Relaxed structures from a DFT study of the gas-phase protolysis TaI5 + N2H4 → Ta(NH2NH)I4 + HI

They can include metastable forms and fragments. Learned potentials proposed many of the starting structures.

A free molecule (3 H, 4 I, 2 N and 1 Ta atoms, singlet), relaxed in ωB97X-D3(BJ):
10
pbc="F F F"
Ta 0.009 0.483 0.767
I 1.812 2.406 0.257
I 2.099 -0.972 1.65
I -1.267 0.311 3.038
I -1.802 2.17 -0.304
N -0.67 -0.995 -0.27
H -1.238 -1.801 -0.481
N 0.222 -0.486 -1.217
H -0.201 -0.052 -2.031
H 1.035 -1.064 -1.409

The reactants' complex (4 H, 5 I, 2 N and 1 Ta atoms, singlet), relaxed in ωB97X-D3(BJ):
12
pbc="F F F"
Ta 0.831 0.441 0.363
I 3.01 1.596 1.306
I 1.3 0.54 -2.295
I -0.503 -0.12 2.643
I -0.124 2.996 0.363
I 2.329 -1.826 0.607
N -1.255 0.137 -0.443
H -1.455 0.437 -1.391
H -2.037 0.229 0.198
N -0.614 -1.128 -0.374
H -0.449 -1.547 -1.283
H -1.032 -1.756 0.305

An intermediate (4 H, 5 I, 2 N and 1 Ta atoms, singlet), relaxed in ωB97X-D3(BJ):
12
pbc="F F F"
Ta -0.017 0.988 0.925
I -2.079 2.088 -0.484
I 1.371 3.175 0.684
I -1.485 0.895 3.072
I 1.563 -2.992 -0.996
I 1.902 -0.497 1.803
N 0.279 -0.017 -0.994
H -0.138 0.351 -1.843
H 1.064 -0.693 -1.201
N -0.657 -0.767 -0.21
H -0.227 -1.729 -0.119
H -1.577 -0.803 -0.637
